Relaxed structures from a DFT study of Ar on Mo's site at the 1/2⟨111⟩ screw dislocation in Mo (Im-3m)

They can include metastable forms and reference structures, such as a clean host or a free molecule. Learned potentials proposed many of the starting structures, and made any amorphous part.

The defect in the perfect supercell (ArMo215), relaxed in PBEsol with the first 36 atoms held:
216
Lattice="20.444 0 -0.9035 11.4997 19.9182 0 0 0 8.1315" pbc="T T T"
Mo 7.667 8.853 0
Mo 11.5 11.066 0
Mo 23 13.279 0
Mo 19.166 15.492 0
Mo 10.222 8.853 0.904
Mo 6.389 11.066 0.904
Mo 17.889 13.279 0.904
Mo 21.722 15.492 0.904
Mo 8.944 6.639 1.807
Mo 8.944 11.066 1.807
Mo 20.444 13.279 1.807
Mo 20.444 17.705 1.807
Mo 7.667 8.853 2.711
Mo 11.5 11.066 2.711
Mo 23 13.279 2.711
Mo 19.166 15.492 2.711
Mo 10.222 8.853 3.614
Mo 6.389 11.066 3.614
Mo 17.889 13.279 3.614
Mo 21.722 15.492 3.614
Mo 8.944 6.639 4.518
Mo 8.944 11.066 4.518
Mo 20.444 13.279 4.518
Mo 20.444 17.705 4.518
Mo 7.667 8.853 5.421
Mo 11.5 11.066 5.421
Mo 23 13.279 5.421
Mo 19.166 15.492 5.421
Mo 10.222 8.853 6.325
Mo 6.389 11.066 6.325
Mo 17.889 13.279 6.325
Mo 21.722 15.492 6.325
Mo 8.944 6.639 7.228
Mo 8.944 11.066 7.228
Mo 20.444 13.279 7.228
Mo 20.444 17.705 7.228
Mo 7.668 0.001 0.002
Mo 15.334 -0.001 0.003
Mo 3.845 2.214 -0.005
Mo 11.505 2.213 -0.002
Ar 19.175 2.205 -0.001
Mo 7.667 4.426 0.001
Mo 15.335 4.425 0.002
Mo 3.835 6.641 0.002
Mo 11.498 6.639 0
Mo 19.167 6.638 0
Mo 15.334 8.851 0.005
Mo 22.999 8.853 -0.004
Mo 19.167 11.068 0
Mo 7.666 13.277 0.001
Mo 15.334 13.276 0
Mo 11.499 15.491 0.002
Mo 26.834 15.493 0.004
Mo 15.334 17.707 0.002
Mo 22.999 17.704 0
Mo 2.554 0.001 0.903
Mo 10.222 0 0.903
Mo 6.384 2.214 0.906
Mo 14.044 2.212 0.909
Mo 2.554 4.428 0.901
Mo 10.221 4.426 0.902
Mo 17.877 4.449 0.918
Mo 6.39 6.64 0.904
Mo 14.055 6.638 0.903
Mo 21.728 6.652 0.906
Mo 17.89 8.854 0.902
Mo 14.055 11.069 0.904
Mo 21.723 11.068 0.903
Mo 10.222 13.277 0.904
Mo 25.554 13.278 0.903
Mo 14.054 15.494 0.899
Mo 10.222 17.707 0.904
Mo 17.89 17.705 0.905
Mo 25.554 17.705 0.902
Mo 29.374 19.895 0.92
Mo 5.11 0 1.805
Mo 12.774 -0.002 1.809
Mo 1.298 2.216 1.819
Mo 8.946 2.213 1.806
Mo 16.569 2.213 1.842
Mo 5.109 4.429 1.805
Mo 12.773 4.427 1.809
Mo 20.465 4.466 1.84
Mo 16.619 6.627 1.8
Mo 5.112 8.855 1.807
Mo 12.776 8.854 1.806
Mo 20.445 8.859 1.807
Mo 16.611 11.067 1.807
Mo 24.278 11.067 1.808
Mo 12.778 13.278 1.808
Mo 8.946 15.491 1.805
Mo 16.612 15.491 1.807
Mo 24.276 15.491 1.806
Mo 12.784 17.694 1.81
Mo 28.117 17.715 1.8
Mo 7.669 0.001 2.711
Mo 3.816 2.215 2.702
Mo 11.496 2.213 2.71
Mo 7.669 4.426 2.711
Mo 15.321 4.429 2.717
Mo 3.837 6.644 2.711
Mo 11.499 6.64 2.711
Mo 19.169 6.655 2.714
Mo 15.33 8.858 2.711
Mo 23.001 8.856 2.71
Mo 19.167 11.066 2.712
Mo 7.666 13.278 2.71
Mo 15.333 13.28 2.711
Mo 11.5 15.489 2.712
Mo 26.83 15.486 2.711
Mo 15.337 17.703 2.711
Mo 22.999 17.704 2.711
Mo 11.52 19.88 2.746
Mo 26.821 19.912 2.716
Mo 19.162 2.212 2.764
Mo 10.221 -0.001 3.613
Mo 6.393 2.214 3.615
Mo 14.055 2.212 3.62
Mo 2.564 4.436 3.616
Mo 10.22 4.427 3.613
Mo 17.885 4.436 3.606
Mo 6.389 6.64 3.615
Mo 14.059 6.643 3.61
Mo 21.724 6.646 3.618
Mo 17.884 8.851 3.61
Mo 14.056 11.066 3.615
Mo 21.723 11.069 3.614
Mo 10.22 13.279 3.615
Mo 25.556 13.28 3.613
Mo 14.056 15.489 3.613
Mo 29.383 15.493 3.61
Mo 10.224 17.69 3.619
Mo 17.89 17.706 3.615
Mo 25.558 17.701 3.611
Mo 14.064 19.911 3.617
Mo 29.384 19.909 3.607
Mo 5.112 0.006 4.514
Mo 12.777 0.004 4.522
Mo 1.286 2.214 4.505
Mo 8.944 2.213 4.518
Mo 16.602 2.213 4.53
Mo 5.112 4.422 4.514
Mo 12.776 4.421 4.522
Mo 20.449 4.436 4.525
Mo 16.61 6.642 4.514
Mo 24.274 6.644 4.521
Mo 5.114 8.854 4.518
Mo 12.775 8.853 4.518
Mo 20.45 8.853 4.522
Mo 16.612 11.068 4.518
Mo 24.277 11.065 4.519
Mo 12.777 13.277 4.518
Mo 16.614 15.492 4.518
Mo 24.275 15.491 4.518
Mo 12.779 17.703 4.521
Mo 28.108 17.699 4.514
Mo 7.669 0 5.422
Mo 3.834 2.215 5.416
Mo 11.496 2.213 5.42
Mo 19.172 2.214 5.367
Mo 7.668 4.427 5.422
Mo 15.325 4.434 5.419
Mo 11.498 6.639 5.42
Mo 19.164 6.654 5.417
Mo 15.332 8.856 5.423
Mo 23.003 8.859 5.421
Mo 19.168 11.066 5.42
Mo 7.666 13.276 5.421
Mo 15.333 13.279 5.421
Mo 11.504 15.494 5.426
Mo 26.832 15.489 5.422
Mo 15.329 17.702 5.425
Mo 22.999 17.705 5.42
Mo 11.504 19.908 5.43
Mo 26.824 19.908 5.418
Mo 10.22 0.001 6.325
Mo 6.393 2.214 6.325
Mo 14.073 2.212 6.334
Mo 2.569 4.434 6.319
Mo 10.22 4.425 6.325
Mo 17.87 4.463 6.293
Mo 6.389 6.641 6.324
Mo 14.052 6.642 6.325
Mo 21.716 6.63 6.332
Mo 17.889 8.856 6.323
Mo 14.056 11.065 6.325
Mo 21.722 11.067 6.326
Mo 10.221 13.279 6.324
Mo 25.554 13.278 6.324
Mo 14.058 15.487 6.324
Mo 10.219 17.691 6.322
Mo 17.889 17.705 6.325
Mo 25.552 17.701 6.324
Mo 14.068 19.915 6.319
Mo 29.365 19.88 6.292
Mo 5.115 0 7.227
Mo 1.322 2.215 7.191
Mo 8.943 2.213 7.229
Mo 16.591 2.21 7.217
Mo 5.115 4.429 7.226
Mo 12.78 4.427 7.23
Mo 20.459 4.45 7.212
Mo 16.605 6.652 7.225
Mo 5.113 8.854 7.229
Mo 12.776 8.854 7.229
Mo 20.443 8.854 7.231
Mo 16.611 11.067 7.228
Mo 24.278 11.067 7.229
Mo 12.778 13.278 7.229
Mo 8.944 15.486 7.228
Mo 16.613 15.49 7.229
Mo 24.277 15.49 7.228
Mo 12.769 17.717 7.236
Mo 28.105 17.693 7.226
Mo 24.279 19.916 7.23
Mo 11.511 19.898 8.119
